Relaxed structures from a DFT study of Re on C's site in SiC (P63mc)

They can include metastable forms and reference structures, such as a clean host or a free molecule. Learned potentials proposed many of the starting structures, and made any amorphous part.

A periodic cell (C47ReSi48, charge +3), relaxed in r2SCAN:
96
Lattice="0 0 10.0772 9.2335 5.3309 0 0 10.6619 0" pbc="T T T"
Si 4.622 2.668 0.001
Si 4.619 7.985 0
Si 9.225 10.669 -0.001
Re 0.725 11.079 1.516
C 1.527 2.6 1.866
C 4.625 2.671 1.887
C 3.083 5.28 1.883
C 6.189 5.348 1.878
C 1.567 7.893 1.883
C 4.599 7.985 1.89
C 7.619 8.073 1.884
C 3.016 10.685 1.866
C 6.112 10.692 1.884
C 9.216 10.65 1.89
C 7.726 13.345 1.879
Si 4.647 4.432 2.525
Si 1.524 4.455 2.538
Si 3.11 7.031 2.531
Si 6.133 7.111 2.531
Si 4.619 9.755 2.538
Si 7.643 9.839 2.531
Si 9.225 12.418 2.531
Si 6.161 12.47 2.525
Si 7.785 15.155 2.483
Si 3.117 1.8 2.566
Si 9.095 7.448 2.742
Si 1.765 9.482 2.743
C 3.076 1.776 4.438
C 1.541 4.437 4.419
C 4.627 4.438 4.409
C 7.72 4.456 4.395
C 0.006 7.104 4.418
C 3.086 7.09 4.417
C 6.155 7.114 4.418
C 4.613 9.777 4.419
C 7.683 9.789 4.417
C 6.157 12.449 4.409
C 9.223 7.153 4.529
C 1.573 9.741 4.53
Si 3.093 5.318 5.045
Si 6.16 5.331 5.02
Si 9.229 5.328 5.043
Si 4.615 7.992 5.048
Si 6.152 10.681 5.045
Si 9.229 10.662 5.048
Si 7.697 13.33 5.02
Si 1.563 2.687 5.086
Si 4.632 2.674 5.05
Si 1.552 7.932 5.086
Si 7.646 8.039 5.085
Si 3.109 10.671 5.086
C 4.62 2.667 6.931
C 3.078 5.321 6.928
C 6.142 5.325 6.905
C 1.554 7.966 6.941
C 4.614 7.995 6.93
C 7.676 8.023 6.941
C 6.147 10.666 6.928
C 9.232 10.659 6.93
C 7.683 13.317 6.905
C 1.542 2.67 6.962
C 9.224 5.325 6.953
C 3.084 10.661 6.962
Si 7.639 6.25 7.489
Si -0.001 8.819 7.489
Si 1.55 11.556 7.52
Si 3.096 3.558 7.564
Si 6.157 3.554 7.551
Si 1.543 6.192 7.569
Si 4.609 6.217 7.553
Si 3.084 8.87 7.562
Si 6.135 8.9 7.569
Si 9.225 8.896 7.562
Si 7.689 11.544 7.553
Si 4.63 11.562 7.564
C 7.623 6.261 9.391
C 0 8.8 9.39
C 1.557 0.898 9.475
C 3.091 3.557 9.454
C 6.16 3.556 9.45
C 1.541 6.204 9.461
C 4.611 6.216 9.452
C 3.08 8.874 9.454
C 6.144 8.894 9.461
C 9.226 8.891 9.454
C 7.689 11.545 9.452
C 4.627 11.56 9.454
Si 9.126 15.93 9.534
Si 1.543 2.722 10.03
Si 3.129 10.637 10.03
Si 3.082 5.326 10.074
Si 6.132 5.324 10.075
Si 1.558 7.972 10.065
Si 7.683 8.025 10.066
Si 6.153 10.667 10.074
Si 7.677 13.309 10.075

A periodic cell (C47ReSi48, charge +1, atomic moments summing to 1.5 μB), relaxed in r2SCAN:
96
Lattice="0 0 10.0772 9.2335 5.3309 0 0 10.6619 0" pbc="T T T"
Si 4.611 2.678 0.005
Si 0 5.334 0.002
Si 3.071 5.34 0.004
Si 4.623 8.01 0.005
Si 3.089 10.675 0
Si 6.163 10.669 0.003
Re 0.009 9.789 1.568
C 1.536 2.617 1.87
C 4.619 2.673 1.893
C 3.023 5.329 1.887
C 6.021 5.353 1.894
C 7.696 7.943 1.868
C 1.537 7.992 1.894
C 4.615 8.006 1.893
C 9.232 10.647 1.886
C 3.213 10.687 1.896
C 6.208 10.652 1.886
C 7.69 13.325 1.895
Si 0.001 1.577 2.432
Si 1.51 4.406 2.512
Si 4.533 4.443 2.528
Si 3.081 7.097 2.532
Si 6.137 7.112 2.521
Si 7.721 9.732 2.512
Si 4.702 9.773 2.527
Si 3.094 12.444 2.524
Si 6.146 12.427 2.533
Si 9.231 12.403 2.562
Si 7.348 4.412 2.725
Si 1.89 9.746 2.733
C 0 1.733 4.371
C 1.526 4.432 4.401
C 4.591 4.436 4.419
C -0.001 7.113 4.44
C 3.078 7.096 4.422
C 6.149 7.1 4.415
C 4.641 9.767 4.419
C 7.706 9.763 4.401
C 3.084 12.431 4.417
C 6.152 12.426 4.422
C 7.624 4.423 4.533
C 1.61 9.755 4.538
Si 1.528 2.653 5.003
Si 0 5.319 5.042
Si 3.059 5.32 5.043
Si 4.62 7.993 5.046
Si 7.706 7.983 5.003
Si 0 10.649 5.024
Si 6.175 10.65 5.044
Si 4.613 13.324 5.047
Si 6.096 5.343 5.086
Si 1.556 7.971 5.084
Si 3.139 10.674 5.089
Si 7.678 13.303 5.083
C 0 0.014 6.921
C 1.54 2.686 6.887
C 4.62 2.673 6.932
C 0 5.335 6.927
C 3.068 5.339 6.929
C 6.119 5.342 6.942
C 4.614 8.004 6.931
C 7.695 8.016 6.887
C 3.116 10.672 6.943
C 6.166 10.67 6.929
C 1.542 7.997 6.959
C 7.692 13.328 6.958
Si 1.581 0.925 7.486
Si 0.001 3.557 7.541
Si 3.078 3.565 7.55
Si 7.655 6.255 7.485
Si 0.001 8.893 7.543
Si 6.158 8.895 7.549
Si 6.147 3.566 7.566
Si 1.534 6.216 7.568
Si 4.596 6.235 7.574
Si 3.088 8.896 7.566
Si 7.701 11.547 7.567
Si 4.64 11.565 7.575
C 1.615 0.96 9.353
C 0.001 3.562 9.443
C 3.085 3.575 9.447
C 7.622 6.288 9.352
C 0.001 8.892 9.45
C 6.152 8.905 9.445
C 6.15 3.571 9.458
C 1.535 6.222 9.456
C 4.604 6.236 9.464
C 3.086 8.902 9.46
C 4.632 11.566 9.465
C 7.7 11.554 9.457
Si 0.001 0.184 9.69
Si 1.553 2.692 10.065
Si 6.143 5.344 10.076
Si 1.571 7.991 10.053
Si 7.681 8.021 10.064
Si 7.661 13.323 10.054

A periodic cell (C47ReSi48, charge -1), relaxed in r2SCAN:
96
Lattice="0 0 10.0772 9.2335 5.3309 0 0 10.6619 0" pbc="T T T"
Si 4.604 2.658 0.003
Si 3.067 5.32 0.011
Si 1.509 8.009 0.025
Si 4.602 7.982 0.013
Si 7.689 7.965 0.024
Si 6.141 10.657 0.011
Si 9.215 10.656 0.013
Re 0.846 11.146 1.552
C 1.546 2.696 1.903
C 4.628 2.672 1.884
C 3.12 5.288 1.892
C 6.228 5.357 1.865
C 1.592 7.846 1.918
C 4.605 7.993 1.899
C 7.593 8.116 1.916
C 3.107 10.655 1.903
C 6.138 10.717 1.892
C 9.225 10.654 1.899
C 7.752 13.377 1.866
Si 7.999 15.279 2.37
Si 1.55 4.442 2.526
Si 4.681 4.437 2.502
Si 3.116 7.035 2.533
Si 0.005 7.089 2.519
Si 6.142 7.122 2.518
Si 4.621 9.785 2.526
Si 7.652 9.841 2.532
Si 6.183 12.497 2.502
Si 3.088 1.784 2.57
Si 9.07 7.349 2.705
Si 1.665 9.507 2.708
C 7.748 4.473 4.343
C 3.067 1.77 4.447
C 4.634 4.434 4.396
C 1.551 4.459 4.422
C 0.01 7.106 4.417
C 3.103 7.086 4.426
C 6.159 7.117 4.417
C 4.637 9.775 4.422
C 7.688 9.805 4.426
C 6.158 12.457 4.396
C 9.201 7.199 4.54
C 1.603 9.698 4.542
Si 0.03 0.017 4.996
Si 4.622 2.668 5.037
Si 0.004 5.338 5.047
Si 3.101 5.319 5.043
Si 6.189 5.322 4.984
Si 4.626 7.995 5.047
Si 6.157 10.687 5.043
Si 7.703 13.36 4.985
Si 1.538 2.694 5.077
Si 1.565 7.939 5.092
Si 7.659 8.046 5.091
Si 3.103 10.646 5.077
C 4.608 2.66 6.925
C 3.074 5.315 6.933
C 6.136 5.315 6.872
C 9.222 5.324 6.899
C 1.544 7.949 6.948
C 4.606 7.993 6.935
C 7.657 8.023 6.947
C 6.14 10.666 6.932
C 9.226 10.654 6.935
C 7.672 13.317 6.872
C 1.532 2.668 6.953
C 3.077 10.654 6.953
Si 6.152 3.551 7.537
Si 4.612 6.208 7.549
Si 7.649 6.226 7.483
Si 7.683 11.55 7.549
Si 9.216 14.172 7.484
Si 1.526 0.88 7.554
Si 3.076 3.545 7.573
Si 1.534 6.193 7.588
Si 3.065 8.87 7.572
Si 6.131 8.892 7.588
Si 9.214 8.88 7.571
Si 4.609 11.552 7.573
C 7.589 6.231 9.329
C 9.191 14.118 9.329
C 1.541 0.889 9.421
C 6.142 3.546 9.439
C 4.592 6.211 9.445
C 7.675 11.532 9.445
C 3.069 3.547 9.459
C 1.526 6.205 9.476
C 3.061 8.862 9.462
C 6.137 8.881 9.476
C 9.206 8.882 9.462
C 4.607 11.546 9.459
Si 9.063 5.233 9.801
Si 1.504 2.679 10.067
Si 6.13 5.331 10.062
Si 3.073 10.625 10.067
Si 7.681 13.305 10.062

A periodic cell (C47ReSi48, atomic moments summing to 0.8 μB), relaxed in r2SCAN:
96
Lattice="0 0 10.0772 9.2335 5.3309 0 0 10.6619 0" pbc="T T T"
Si 4.608 2.667 0.005
Si 3.065 5.325 0.009
Si 1.52 8.002 0.017
Si 4.605 7.987 0.01
Si 7.677 7.989 0.008
Si 6.146 10.664 0.01
Si 9.216 10.659 0.011
Re 0.812 11.041 1.503
C 1.553 2.666 1.894
C 3.106 5.294 1.891
C 6.211 5.355 1.864
C 1.586 7.887 1.916
C 4.61 7.994 1.897
C 7.622 8.087 1.904
C 3.105 10.658 1.913
C 6.146 10.703 1.893
C 9.231 10.654 1.898
C 4.632 13.334 1.886
C 7.747 13.363 1.868
Si 7.929 15.238 2.397
Si 1.547 4.439 2.529
Si 4.669 4.438 2.507
Si 3.115 7.044 2.532
Si 0.008 7.092 2.525
Si 6.147 7.12 2.517
Si 4.633 9.78 2.534
Si 7.664 9.827 2.529
Si 6.181 12.485 2.51
Si 3.101 12.446 2.565
Si 9.104 7.309 2.685
Si 1.71 9.52 2.783
C 1.549 4.449 4.421
C 4.631 4.434 4.396
C 0.013 7.105 4.422
C 3.1 7.086 4.426
C 6.159 7.115 4.412
C 4.637 9.775 4.428
C 7.691 9.799 4.42
C 3.072 12.43 4.444
C 6.161 12.454 4.401
C 7.74 15.129 4.357
C 9.21 7.177 4.519
C 1.606 9.702 4.586
Si 0.004 5.334 5.047
Si 3.097 5.316 5.042
Si 6.179 5.323 4.989
Si 4.627 7.993 5.047
Si 0.02 10.67 5.015
Si 6.162 10.683 5.043
Si 4.626 13.33 5.039
Si 7.704 13.352 4.997
Si 1.542 2.686 5.072
Si 1.566 7.932 5.106
Si 7.665 8.04 5.074
Si 3.114 10.653 5.095
C 4.611 2.663 6.926
C 3.071 5.317 6.931
C 6.129 5.317 6.871
C 9.215 5.328 6.913
C 4.607 7.995 6.934
C 7.662 8.029 6.931
C 6.143 10.669 6.932
C 9.227 10.655 6.935
C 7.676 13.32 6.884
C 1.533 2.668 6.95
C 1.545 7.952 6.958
C 3.082 10.66 6.966
Si 1.528 0.885 7.547
Si 6.151 3.554 7.538
Si 4.606 6.212 7.548
Si 7.631 6.24 7.466
Si 9.22 14.172 7.49
Si 3.078 3.549 7.569
Si 1.534 6.193 7.587
Si 3.07 8.872 7.574
Si 6.134 8.897 7.577
Si 9.216 8.883 7.566
Si 7.685 11.55 7.551
Si 4.616 11.558 7.574
C 7.553 6.264 9.31
C 9.198 14.138 9.35
C 1.531 0.891 9.427
C 6.145 3.553 9.44
C 4.585 6.217 9.445
C 7.679 11.539 9.448
C 3.071 3.552 9.457
C 1.525 6.209 9.476
C 3.065 8.872 9.465
C 6.133 8.893 9.468
C 9.211 8.882 9.46
C 4.613 11.556 9.462
Si 9.015 5.274 9.706
Si 1.517 2.686 10.063
Si 6.116 5.336 10.06
Si 3.093 10.637 10.061
Si 7.679 13.31 10.065

A periodic cell (C47ReSi48, charge +2, atomic moments summing to 0.7 μB), relaxed in r2SCAN:
96
Lattice="0 0 10.0772 9.2335 5.3309 0 0 10.6619 0" pbc="T T T"
Si 4.62 2.672 0
Si 4.616 7.989 0.001
Si 6.153 10.671 0.001
Si 9.224 10.668 0.001
Re 0.769 11.045 1.517
C 1.538 2.593 1.867
C 3.087 5.28 1.883
C 6.195 5.351 1.869
C 1.575 7.905 1.891
C 4.606 7.988 1.89
C 7.622 8.079 1.885
C 3.079 10.665 1.892
C 6.137 10.696 1.886
C 9.229 10.651 1.89
C 4.632 13.334 1.885
C 7.737 13.354 1.875
Si 1.529 4.436 2.533
Si 4.655 4.435 2.516
Si 7.826 4.524 2.456
Si 3.114 7.036 2.529
Si 0.003 7.092 2.529
Si 6.139 7.114 2.522
Si 4.639 9.766 2.535
Si 7.659 9.834 2.528
Si 6.173 12.476 2.52
Si 3.125 12.448 2.563
Si 9.087 7.377 2.714
Si 1.783 9.497 2.779
C 1.546 4.438 4.415
C 4.63 4.438 4.4
C 7.729 4.461 4.38
C 0.013 7.106 4.419
C 3.093 7.09 4.418
C 6.16 7.115 4.412
C 4.629 9.777 4.422
C 7.691 9.794 4.415
C 3.08 12.435 4.438
C 6.163 12.453 4.406
C 9.22 7.16 4.519
C 1.591 9.727 4.562
Si 0.002 5.332 5.045
Si 3.096 5.317 5.04
Si 6.167 5.329 5.006
Si 4.623 7.994 5.046
Si 0.007 10.663 5.036
Si 6.161 10.683 5.044
Si 4.633 13.335 5.045
Si 7.704 13.34 5.013
Si 1.558 2.685 5.077
Si 1.56 7.933 5.098
Si 7.656 8.041 5.076
Si 3.12 10.666 5.093
C 4.619 2.668 6.928
C -0.001 5.329 6.929
C 3.076 5.322 6.925
C 6.136 5.324 6.887
C 9.221 5.331 6.937
C 4.614 7.998 6.929
C 7.673 8.03 6.931
C 6.15 10.672 6.929
C 7.686 13.323 6.901
C 1.541 2.671 6.951
C 1.552 7.965 6.952
C 3.088 10.664 6.963
Si 1.546 0.895 7.528
Si 6.157 3.558 7.544
Si 4.608 6.217 7.548
Si 7.631 6.252 7.473
Si 9.232 14.169 7.494
Si 3.091 3.557 7.561
Si 1.541 6.196 7.574
Si 3.083 8.875 7.565
Si 6.137 8.903 7.568
Si 9.224 8.893 7.558
Si 7.691 11.55 7.552
Si 4.628 11.564 7.567
C 7.583 6.273 9.344
C 1.546 0.898 9.444
C 6.157 3.559 9.445
C 4.599 6.219 9.447
C 7.689 11.549 9.45
C 9.226 14.153 9.388
C 3.085 3.558 9.451
C 1.535 6.211 9.465
C 3.078 8.878 9.457
C 6.141 8.9 9.46
C 9.223 8.89 9.453
C 4.622 11.562 9.457
Si 9.076 5.299 9.594
Si 1.538 2.706 10.032
Si 3.117 10.641 10.044
Si 3.075 5.328 10.075
Si 6.125 5.333 10.064
Si 1.55 7.987 10.071
Si 7.678 8.017 10.066
Si 7.68 13.316 10.071

A periodic cell (C47ReSi48, charge +3), relaxed in r2SCAN:
96
Lattice="0 0 10.0772 9.2335 5.3309 0 0 10.6619 0" pbc="T T T"
Si 0.019 5.341 0.003
Si 1.558 8 0.012
Si 3.098 10.67 0.002
Si 6.171 10.673 0.012
C 1.699 2.756 1.792
C 0.026 5.334 1.895
C 3.119 5.355 1.89
C 6.203 5.356 1.926
C 1.55 8.003 1.899
C 4.568 8.043 1.861
C 7.702 8.027 1.927
C 0.032 10.65 1.927
C 3.095 10.679 1.894
C 6.169 10.664 1.9
C 4.66 13.347 1.89
C 7.712 13.258 1.86
Si 0.215 1.899 2.142
Si 4.626 4.446 2.546
Si 1.578 4.491 2.502
Si 0.031 7.098 2.528
Si 3.071 7.12 2.525
Si 6.026 7.18 2.47
Si 1.587 9.763 2.548
Si 4.625 9.802 2.528
Si 7.712 9.817 2.548
Si 3.141 12.445 2.501
Si 6.164 12.424 2.525
Si 7.694 14.953 2.47
Re 8.028 6.41 3.609
C 1.524 4.437 4.397
C 4.594 4.428 4.428
C 0.014 7.11 4.422
C 3.091 7.103 4.419
C 6.095 7.091 4.412
C 1.577 9.741 4.436
C 4.627 9.782 4.422
C 7.687 9.819 4.436
C 3.067 12.425 4.397
C 6.16 12.45 4.419
C 7.652 15.058 4.411
Si 1.661 2.733 5.069
Si 0.001 5.346 5.06
Si 3.085 5.34 5.054
Si 6.086 5.289 5.106
Si 1.557 7.971 5.066
Si 4.597 8.023 5.072
Si 3.093 10.652 5.06
Si 6.145 10.687 5.066
Si 4.629 13.326 5.054
Si 7.71 13.294 5.072
Si 7.607 8.118 5.151
Si 0.063 10.522 5.15
C 1.524 2.654 6.912
C 0.014 5.337 6.935
C 3.086 5.339 6.927
C 1.55 7.992 6.943
C 4.623 8.005 6.946
C 3.092 10.667 6.935
C 6.16 10.669 6.943
C 4.63 13.327 6.927
C 7.707 13.325 6.946
C 6.164 5.334 6.952
C 7.693 8.013 6.976
C 0.015 10.648 6.976
Si 3.114 3.572 7.54
Si 0.005 3.576 7.567
Si 1.551 6.222 7.575
Si 4.623 6.23 7.574
Si 7.703 6.221 7.562
Si 0.017 8.86 7.59
Si 3.08 8.892 7.57
Si 6.145 8.908 7.59
Si 1.563 11.539 7.567
Si 7.704 11.545 7.57
Si 4.628 11.556 7.575
Si 6.17 14.212 7.574
C 3.126 3.579 9.416
C 1.559 0.902 9.457
C 0.024 3.561 9.457
C 1.558 6.226 9.465
C 4.64 6.234 9.467
C 7.715 6.229 9.459
C 0.016 8.885 9.479
C 3.082 8.9 9.454
C 6.166 8.895 9.479
C 7.712 11.542 9.454
C 4.635 11.56 9.465
C 6.182 14.225 9.467
Si 1.606 2.702 9.987
Si 3.101 5.348 10.073
Si 6.182 5.343 10.067
Si 4.61 8.017 10.059
Si 7.705 8.002 10.052
Si 0.013 10.665 10.052
Si 4.645 13.336 10.073
Si 7.711 13.308 10.058

A periodic cell (C47ReSi48, charge +1), relaxed in r2SCAN:
96
Lattice="0 0 10.0772 9.2335 5.3309 0 0 10.6619 0" pbc="T T T"
Si 0.011 5.34 0.005
Si 1.561 7.987 0.021
Si 4.617 8.004 0.013
Si 3.093 10.663 0.005
Si 6.161 10.682 0.021
Si 7.703 13.32 0.013
C 1.702 2.758 1.75
C 0.013 5.344 1.891
C 3.102 5.349 1.876
C 6.149 5.325 1.867
C 1.568 7.993 1.903
C 4.634 8.012 1.896
C 7.717 8.036 1.884
C 0.047 10.658 1.884
C 3.097 10.663 1.891
C 6.169 10.685 1.903
C 4.646 13.336 1.876
C 7.718 13.331 1.896
Si 0.202 1.891 2.102
Si 4.619 4.441 2.509
Si 7.687 4.445 2.489
Si 1.564 4.479 2.499
Si 0.024 7.117 2.527
Si 3.105 7.109 2.526
Si 6.156 7.097 2.489
Si 1.579 9.759 2.54
Si 4.638 9.787 2.527
Si 7.704 9.812 2.54
Si 3.124 12.439 2.499
Si 6.171 12.459 2.526
Re 8.418 6.637 3.963
C 3.031 1.761 4.387
C 1.504 4.408 4.387
C 4.602 4.431 4.403
C 7.687 4.471 4.407
C 0.019 7.12 4.421
C 3.118 7.074 4.418
C 6.178 7.082 4.407
C 1.617 9.68 4.438
C 4.639 9.781 4.421
C 7.655 9.885 4.438
C 6.147 12.487 4.418
Si 1.359 2.56 4.932
Si 4.577 2.667 5.027
Si 0.008 5.349 5.043
Si 3.063 5.293 5.027
Si 3.099 10.657 5.043
Si 6.114 5.304 5.07
Si 1.587 7.938 5.059
Si 4.633 8.005 5.054
Si 6.131 10.73 5.059
Si 7.712 13.333 5.054
Si 7.564 8.235 5.25
Si 0.143 10.426 5.249
C 1.493 2.637 6.88
C 4.612 2.663 6.907
C 0.005 5.335 6.93
C 3.076 5.325 6.907
C 6.16 5.331 6.934
C 1.551 7.976 6.945
C 4.622 7.999 6.936
C 3.086 10.66 6.93
C 6.146 10.679 6.945
C 7.702 13.326 6.936
C 7.654 8.046 7.055
C 0.025 10.599 7.055
Si 3.07 3.547 7.498
Si 0.008 3.568 7.571
Si 1.55 6.206 7.566
Si 4.613 6.219 7.557
Si 7.701 6.221 7.561
Si 0.015 8.83 7.621
Si 3.08 8.883 7.567
Si 6.118 8.921 7.621
Si 1.557 11.546 7.571
Si 7.696 11.549 7.567
Si 4.613 11.562 7.567
Si 6.156 14.208 7.557
C 3.124 3.578 9.383
C 4.629 6.233 9.447
C 6.176 14.215 9.447
C 0.023 3.565 9.455
C 1.553 6.218 9.458
C 7.703 6.222 9.46
C 0.017 8.859 9.494
C 3.085 8.889 9.46
C 6.144 8.908 9.494
C 1.562 11.561 9.455
C 4.625 11.56 9.458
C 7.704 11.551 9.46
Si 1.612 2.705 9.977
Si 7.696 8.011 10.047
Si 0.015 10.652 10.047
Si 3.096 5.338 10.061
Si 6.157 5.329 10.062
Si 4.634 13.336 10.062

A periodic cell (C47ReSi48, charge -1), relaxed in r2SCAN:
96
Lattice="0 0 10.0772 9.2335 5.3309 0 0 10.6619 0" pbc="T T T"
Si 0.001 0.013 0.048
Si 1.528 2.659 0.049
Si 0.001 5.326 0
Si 6.161 5.334 -0.001
Si 7.706 7.99 0.048
Si 3.074 10.665 0
C 4.63 2.673 1.867
C 0 5.328 1.883
C 3.091 5.338 1.867
C 6.158 5.332 1.884
C 1.539 7.98 1.867
C 4.603 8.005 1.867
C 3.076 10.663 1.883
C 6.142 10.669 1.867
C 7.695 13.311 1.867
C 0.001 0.012 1.955
C 1.527 2.658 1.956
C 7.705 7.991 1.955
Si 4.623 4.446 2.513
Si 1.557 4.456 2.507
Si -0.001 7.098 2.513
Si 3.077 7.107 2.508
Si 6.133 7.118 2.505
Si 1.541 9.749 2.506
Si 4.608 9.777 2.513
Si 7.674 9.787 2.506
Si 3.098 12.448 2.507
Si 6.154 12.438 2.508
Si 7.692 15.08 2.506
Si 9.231 7.107 2.878
C 4.646 4.459 4.408
C 1.625 4.56 4.377
C 0 7.073 4.408
C 3.078 7.106 4.402
C 6.008 7.125 4.374
C 1.6 9.639 4.376
C 4.587 9.79 4.409
C 7.608 9.893 4.375
C 6.155 12.439 4.402
C 3.223 12.453 4.377
C 7.636 14.968 4.375
Si 1.813 2.824 4.947
Si 7.414 8.157 4.943
Si 9.232 15.671 4.944
Si 0.001 5.281 5.024
Si 3.137 5.376 5.03
Si 6.204 5.359 5.025
Si 1.549 7.922 5.032
Si 4.547 8.026 5.03
Si 3.036 10.687 5.025
Si 6.096 10.708 5.031
Si 7.686 13.252 5.03
Si 4.685 13.356 5.03
Re 9.232 7.107 5.472
C 4.63 2.673 6.922
C 0.001 5.331 6.913
C 3.091 5.338 6.922
C 6.155 5.331 6.915
C 1.538 7.982 6.923
C 4.605 8.005 6.923
C 3.078 10.662 6.912
C 6.143 10.668 6.923
C 7.696 13.312 6.923
C 1.571 2.684 6.956
C 7.663 8.013 6.959
C 9.232 15.956 6.959
Si 1.545 6.212 7.548
Si 4.622 6.227 7.549
Si 3.069 8.886 7.548
Si 7.692 11.542 7.548
Si 4.613 11.558 7.547
Si 6.166 14.216 7.549
Si 0.002 3.585 7.568
Si 3.089 3.56 7.559
Si 7.669 6.204 7.566
Si 0.001 8.877 7.559
Si 6.151 8.889 7.558
Si 1.567 11.536 7.568
C 1.541 6.211 9.441
C 4.625 6.225 9.442
C 3.072 8.89 9.441
C 7.696 11.542 9.442
C 4.611 11.555 9.441
C 6.165 14.22 9.442
C 1.536 0.892 9.473
C 0.002 3.549 9.473
C 3.079 3.554 9.463
C 7.701 6.223 9.472
C 0.002 8.887 9.463
C 6.159 8.885 9.463
Si 4.622 2.672 10.067
Si 3.087 5.332 10.067
Si 1.536 7.989 10.066
Si 4.612 8.004 10.066
Si 6.148 10.663 10.066
Si 7.699 13.32 10.066

A periodic cell (C47ReSi48, atomic moments summing to 0.8 μB), relaxed in r2SCAN:
96
Lattice="0 0 10.0772 9.2335 5.3309 0 0 10.6619 0" pbc="T T T"
Si 0.002 5.332 0.006
Si 1.548 7.98 0.02
Si 4.605 8.002 0.017
Si 3.08 10.663 0.006
Si 6.146 10.678 0.02
Si 7.694 13.314 0.017
C 1.658 2.734 1.761
C 7.695 8.049 1.834
C 0.045 10.636 1.833
C 4.632 2.676 1.878
C 0.006 5.34 1.89
C 3.095 5.339 1.878
C 6.162 5.334 1.884
C 1.559 7.984 1.901
C 4.625 8.007 1.9
C 3.088 10.662 1.89
C 6.156 10.685 1.901
C 7.707 13.329 1.899
Si 0.144 1.859 2.179
Si 4.622 4.445 2.513
Si 1.551 4.459 2.505
Si 7.712 4.456 2.5
Si 0.013 7.11 2.526
Si 3.095 7.101 2.527
Si 6.176 7.116 2.5
Si 1.56 9.76 2.526
Si 4.625 9.784 2.526
Si 7.694 9.799 2.526
Si 3.098 12.441 2.505
Si 6.157 12.458 2.527
Re 8.509 6.692 4.108
C 3.031 1.765 4.392
C 1.506 4.409 4.392
C 4.606 4.436 4.405
C 0.007 7.112 4.42
C 3.103 7.064 4.417
C 6.157 7.112 4.418
C 1.627 9.657 4.43
C 4.624 9.779 4.42
C 7.638 9.91 4.43
C 6.128 12.482 4.417
C 7.699 15.103 4.418
Si 1.324 2.542 4.931
Si 4.569 2.67 5.026
Si 0.004 5.344 5.036
Si 3.058 5.288 5.026
Si 4.614 7.997 5.047
Si 3.091 10.659 5.035
Si 7.694 13.323 5.047
Si 6.133 5.317 5.057
Si 1.579 7.924 5.052
Si 6.112 10.734 5.052
Si 7.538 8.279 5.261
Si 0.164 10.386 5.259
C 1.49 2.637 6.89
C 4.604 2.665 6.91
C 3.071 5.32 6.911
C 6.155 5.33 6.928
C 1.541 7.968 6.94
C 4.604 7.996 6.935
C 3.076 10.658 6.927
C 6.132 10.678 6.941
C 9.229 10.662 6.927
C 7.688 13.316 6.934
C 7.635 8.057 7.069
C 0.022 10.58 7.068
Si 3.056 3.541 7.507
Si 0.002 3.563 7.571
Si 1.542 6.199 7.564
Si 4.608 6.216 7.556
Si 7.697 6.22 7.554
Si 0.003 8.815 7.622
Si 3.066 8.88 7.565
Si 6.097 8.922 7.622
Si 1.548 11.546 7.57
Si 7.685 11.542 7.565
Si 4.601 11.562 7.564
Si 6.149 14.209 7.556
C 0.013 3.565 9.449
C 3.108 3.571 9.394
C 1.556 11.556 9.449
C 1.546 6.211 9.457
C 4.623 6.229 9.451
C 7.699 6.222 9.451
C 0.005 8.841 9.485
C 3.071 8.885 9.46
C 6.121 8.91 9.485
C 7.692 11.544 9.46
C 4.613 11.56 9.457
C 6.167 14.216 9.451
Si 1.588 2.694 9.995
Si 7.681 8.018 10.038
Si 0.012 10.639 10.037
Si 4.621 2.675 10.066
Si 3.088 5.33 10.066
Si 6.16 5.333 10.072

A periodic cell (C47ReSi48, charge +2, atomic moments summing to 0.8 μB), relaxed in r2SCAN:
96
Lattice="0 0 10.0772 9.2335 5.3309 0 0 10.6619 0" pbc="T T T"
Si 0.012 5.343 0.006
Si 1.561 7.992 0.019
Si 4.614 8.006 0.002
Si 3.096 10.663 0.005
Si 6.165 10.68 0.019
Si 7.704 13.316 0.002
C 1.708 2.761 1.763
C 0.013 5.341 1.893
C 6.143 5.321 1.863
C 3.102 5.352 1.878
C 1.561 7.999 1.905
C 4.614 8.018 1.884
C 7.719 8.024 1.92
C 0.037 10.666 1.92
C 3.095 10.664 1.893
C 6.17 10.676 1.905
C 4.649 13.335 1.878
C 7.714 13.311 1.883
Si 0.215 1.899 2.079
Si 4.613 4.438 2.512
Si 1.566 4.489 2.499
Si 0.024 7.114 2.528
Si 3.094 7.112 2.525
Si 6.106 7.103 2.474
Si 1.582 9.759 2.55
Si 4.636 9.788 2.528
Si 7.706 9.815 2.55
Si 3.134 12.436 2.499
Si 6.169 12.447 2.525
Si 7.667 15.061 2.474
Re 8.275 6.554 3.833
C 3.045 1.76 4.387
C 1.511 4.419 4.387
C 4.6 4.431 4.406
C 7.676 4.456 4.402
C 0.021 7.12 4.421
C 3.113 7.085 4.419
C 6.16 7.081 4.402
C 1.604 9.705 4.445
C 4.639 9.783 4.422
C 7.67 9.86 4.445
C 6.155 12.477 4.418
Si 1.45 2.612 4.961
Si 4.593 2.667 5.034
Si 3.07 5.308 5.034
Si 6.103 5.298 5.086
Si 0.009 5.351 5.051
Si 1.58 7.951 5.066
Si 4.624 8.015 5.061
Si 3.102 10.656 5.051
Si 6.139 10.717 5.066
Si 7.717 13.32 5.061
Si 7.594 8.197 5.232
Si 0.125 10.471 5.231
C 1.5 2.64 6.883
C 0.009 5.337 6.934
C 3.078 5.329 6.91
C 6.161 5.332 6.941
C 1.552 7.982 6.947
C 4.625 8.002 6.94
C 3.089 10.663 6.934
C 6.152 10.677 6.947
C 4.618 13.325 6.91
C 7.706 13.328 6.94
C 7.669 8.033 7.036
C 0.021 10.618 7.036
Si 3.083 3.554 7.504
Si 0.01 3.572 7.572
Si 1.551 6.212 7.57
Si 4.613 6.223 7.56
Si 7.699 6.219 7.567
Si 0.018 8.84 7.614
Si 3.081 8.887 7.569
Si 6.128 8.918 7.614
Si 1.562 11.546 7.572
Si 7.7 11.548 7.57
Si 4.619 11.56 7.57
Si 6.159 14.207 7.56
C 3.125 3.579 9.389
C 4.628 6.234 9.448
C 6.176 14.215 9.448
C 1.562 0.902 9.459
C 0.025 3.564 9.459
C 1.553 6.222 9.461
C 7.704 6.222 9.466
C 0.017 8.872 9.494
C 3.085 8.892 9.459
C 6.155 8.902 9.494
C 7.707 11.549 9.459
C 4.628 11.557 9.461
Si 1.615 2.707 9.976
Si 7.702 8.007 10.049
Si 0.015 10.66 10.049
Si 3.095 5.342 10.062
Si 6.153 5.327 10.057
Si 4.637 13.333 10.062
